Relaxed surfaces of Ba3Bi6CaMg5 (P31m)

Miller indices refer to the conventional cell with roughly a = 8.6 Å, c = 8.3 Å. A slab's termination, or an adsorbate's site, needn't be the most stable one. Unless it was free, the lattice is the bulk crystal's, which may come from another functional.

A (11-21) slab (9 Ba, 18 Bi, 3 Ca and 15 Mg atoms), relaxed in r2SCAN with the first 15 atoms held:
45
Lattice="11.9615 0 0 2.7209 11.6479 0 0 0 25.6669" pbc="T T F"
Mg 10.786 2.276 11.715
Mg 4.67 9.986 11.715
Mg 7.75 6.148 11.77
Bi 1.616 1.282 12.539
Bi 10.434 5.115 12.581
Bi 7.354 8.997 12.581
Ba 10.933 8.673 12.843
Ba 5.137 0.907 12.85
Ba 2.052 4.796 12.85
Bi 8.648 0.664 13.052
Bi 2.614 8.27 13.052
Bi 5.694 4.517 13.208
Mg 8.356 3.466 13.947
Mg 5.276 7.349 13.947
Ca 14.151 11.226 13.952
Mg 7.806 2.968 8.455
Mg 4.666 6.926 8.455
Mg 13.581 10.774 8.565
Bi 7.408 5.877 8.731
Bi 10.472 1.973 8.758
Bi 4.303 9.748 8.758
Ba 2.06 1.634 9.041
Ba 10.934 5.558 9.075
Ba 7.899 9.383 9.075
Bi 5.663 1.196 9.151
Bi 2.453 5.242 9.151
Bi 11.443 9.078 9.279
Mg 8.263 0.235 10.159
Ca 5.186 4.114 10.165
Mg 2.109 7.993 10.159
Mg 2.03 1.61 15.532
Mg 10.849 5.482 15.496
Mg 7.806 9.317 15.496
Bi 4.67 0.521 16.426
Bi 1.569 4.429 16.426
Bi 10.525 8.349 16.376
Ba 8.208 0.212 16.603
Ba 5.126 4.067 16.603
Ba 2.073 7.945 16.603
Bi 8.747 3.738 16.92
Bi 5.63 7.667 16.92
Bi 14.544 11.538 17.105
Mg 11.403 2.706 17.167
Mg 5.229 10.488 17.167
Ca 8.435 6.692 17.833

A (10-10) slab (6 Ba, 12 Bi, 2 Ca and 10 Mg atoms), relaxed in r2SCAN:
30
Lattice="8.3301 0 0 0 8.5841 0 0 0 28.3926" pbc="T T F"
Bi 6.07 2.856 7.773
Bi 2.239 8.512 7.941
Ba 8.312 5.753 8.061
Mg 3.214 2.612 8.324
Mg 5.068 0.262 8.389
Ba 0.004 1.431 10.36
Ca 5.206 4.263 10.449
Mg 3.085 7.229 10.446
Bi 2.074 4.335 10.466
Bi 6.17 7.219 10.484
Mg 3.12 2.827 13.005
Ba 0.009 5.714 13.008
Bi 2.201 8.578 12.964
Mg 5.177 8.577 12.965
Bi 6.105 2.794 13.06
Bi 6.105 7.086 15.333
Ba 0.009 1.422 15.385
Bi 2.201 4.286 15.429
Mg 5.177 4.285 15.428
Mg 3.12 7.119 15.388
Bi 2.074 0.042 17.927
Mg 3.085 2.937 17.947
Bi 6.17 2.926 17.908
Ca 5.206 8.555 17.943
Ba 0.004 5.723 18.033
Mg 5.068 4.554 20.003
Mg 3.214 6.905 20.069
Ba 8.312 1.461 20.332
Bi 2.239 4.22 20.451
Bi 6.07 7.148 20.619

A (21-31) slab (12 Ba, 24 Bi, 4 Ca and 20 Mg atoms), relaxed in r2SCAN with the first 26 atoms held:
60
Lattice="11.9615 0 0 3.4395 16.692 0 0 0 27.0722" pbc="T T F"
Ba 11.292 8.706 11.306
Mg 1.949 3.394 11.387
Bi 2.973 9.059 11.59
Bi 4.633 4.554 12.003
Mg 5.635 10.251 12.069
Ba 8.212 4.93 12.185
Bi 11.854 5.37 12.296
Mg 14.226 16.253 12.287
Bi 1.616 0.717 12.862
Mg 2.555 6.471 12.957
Ba 5.137 1.153 13.079
Bi 8.648 1.435 13.22
Mg 11.189 12.495 13.225
Ca 11.43 2.698 13.847
Bi 13.874 13.687 13.778
Mg 8.109 8.747 14.049
Ba 5.491 14.058 13.968
Bi 9.133 14.412 14.252
Bi 10.794 9.907 14.666
Mg 11.796 15.604 14.732
Ba 2.411 10.282 14.847
Mg 4.985 4.913 14.949
Bi 6.053 10.722 14.958
Bi 7.776 6.069 15.524
Mg 8.716 11.824 15.619
Ba 11.298 6.505 15.741
Mg 10.879 1.753 8.377
Bi 1.571 2.984 8.472
Ba 5.184 3.272 8.716
Bi 8.744 3.661 8.76
Mg 11.259 14.802 9.291
Bi 13.923 15.77 9.347
Ba 5.482 16.285 9.536
Bi 5.677 0.009 9.551
Mg 11.35 4.443 9.632
Mg 8.112 10.988 10.157
Bi 10.848 12.04 10.219
Mg 8.325 1.18 10.287
Ba 14.389 12.408 10.488
Bi 5.894 12.752 10.502
Bi 7.77 8.31 11.098
Mg 5.095 7.264 11.154
Ca 8.62 14.101 11.204
Mg 2.03 1.116 15.82
Bi 2.866 6.81 15.911
Bi 4.658 2.353 16.467
Ca 5.662 8.002 16.531
Ba 8.186 2.714 16.56
Mg 14.247 14.019 16.721
Mg 2.491 4.146 16.844
Bi 11.801 3.149 16.978
Mg 11.332 10.948 17.304
Bi 5 15.321 17.341
Ba 8.606 15.62 17.453
Mg 11.366 0.433 17.666
Bi 12.171 16.065 17.691
Bi 14.012 11.482 18.244
Ba 5.528 12.111 18.228
Bi 9.069 12.181 18.574
Ca 11.863 13.44 19.354

A (11-22) slab (24 Ba, 48 Bi, 8 Ca and 40 Mg atoms), relaxed in r2SCAN with the first 30 atoms held:
120
Lattice="11.9615 0 0 0 29.7363 0 0 0 27.7614" pbc="T T F"
Bi 11.126 2.579 13.245
Bi 11.126 12.289 13.245
Bi 11.126 17.447 13.245
Bi 11.126 27.157 13.245
Bi 11 7.434 13.367
Bi 11 22.302 13.367
Ca 9.413 0 13.618
Mg 9.406 4.956 13.611
Mg 9.406 9.912 13.611
Ca 9.413 14.868 13.618
Mg 9.406 19.824 13.611
Mg 9.406 24.78 13.611
Ba 1.698 0 13.878
Ba 1.692 4.952 13.883
Ba 1.692 9.917 13.883
Ba 1.698 14.868 13.878
Ba 1.692 19.82 13.883
Ba 1.692 24.785 13.883
Mg 5.935 4.921 14.114
Mg 5.935 9.947 14.114
Mg 5.935 19.789 14.114
Mg 5.935 24.815 14.114
Mg 5.891 0 14.156
Mg 5.891 14.868 14.156
Bi 4.185 7.434 14.394
Bi 4.185 22.302 14.394
Bi 4.248 2.478 14.459
Bi 4.248 12.39 14.459
Bi 4.248 17.346 14.459
Bi 4.248 27.258 14.459
Ba 8.254 0 8.087
Ba 8.212 9.936 8.124
Ba 8.212 19.8 8.124
Bi 10.373 7.439 8.422
Bi 10.373 22.297 8.422
Bi 10.461 2.46 8.461
Bi 10.432 12.399 8.464
Bi 10.432 17.337 8.464
Bi 10.461 27.277 8.461
Mg 11.811 4.93 8.674
Mg 11.952 9.958 8.655
Mg 11.952 19.778 8.655
Mg 11.811 24.807 8.674
Mg 11.958 0 8.765
Mg 11.782 14.868 8.783
Bi 2.313 4.86 10.18
Bi 2.411 10.006 10.201
Bi 2.411 19.73 10.201
Bi 2.313 24.876 10.18
Bi 2.331 0 10.341
Bi 2.221 14.868 10.288
Mg 0.667 2.469 10.679
Ca 0.652 7.454 10.692
Mg 0.656 12.364 10.679
Mg 0.656 17.373 10.679
Ca 0.652 22.282 10.692
Mg 0.667 27.267 10.679
Ba 4.759 2.504 10.993
Ba 4.791 7.379 10.971
Ba 4.748 12.476 10.989
Ba 4.748 17.261 10.989
Ba 4.791 22.357 10.971
Ba 4.759 27.233 10.993
Mg 9.054 2.575 11.073
Mg 9.007 7.386 11.122
Mg 9.038 12.417 11.089
Mg 9.038 17.32 11.089
Mg 9.007 22.35 11.122
Mg 9.054 27.161 11.073
Bi 7.273 0 11.336
Bi 7.305 9.919 11.418
Bi 7.285 14.868 11.389
Bi 7.305 19.817 11.418
Bi 7.338 4.952 11.488
Bi 7.338 24.785 11.488
Bi 8.034 10.028 16.22
Bi 8.034 19.709 16.22
Bi 7.887 0 16.394
Bi 8.003 4.899 16.377
Bi 7.938 14.868 16.431
Bi 8.003 24.837 16.377
Mg 6.253 2.417 16.668
Ba 10.542 2.441 16.743
Ca 6.234 7.557 16.732
Mg 6.274 12.35 16.651
Ba 10.593 12.336 16.736
Mg 6.274 17.386 16.651
Ba 10.593 17.4 16.736
Ca 6.234 22.18 16.732
Mg 6.253 27.32 16.668
Ba 10.542 27.296 16.743
Ba 10.563 7.496 16.779
Ba 10.563 22.24 16.779
Mg 2.721 2.47 17.034
Mg 2.721 27.266 17.034
Mg 2.66 7.409 17.068
Mg 2.763 12.436 17.052
Mg 2.763 17.301 17.052
Mg 2.66 22.327 17.068
Bi 0.974 14.868 17.346
Bi 1.039 0 17.393
Bi 0.98 4.939 17.404
Bi 0.98 24.797 17.404
Bi 1.111 9.931 17.464
Bi 1.111 19.805 17.464
Mg 3.477 9.896 19.043
Mg 3.477 19.84 19.043
Mg 3.27 4.956 19.051
Mg 3.27 24.781 19.051
Bi 4.791 2.54 19.259
Bi 4.827 12.365 19.271
Bi 4.827 17.372 19.271
Bi 4.791 27.197 19.259
Bi 4.68 7.388 19.497
Bi 4.68 22.348 19.497
Ca 3.153 0 19.594
Ca 2.959 14.868 19.628
Ba 7.011 14.868 19.648
Ba 7.004 4.948 19.699
Ba 7.004 24.789 19.699
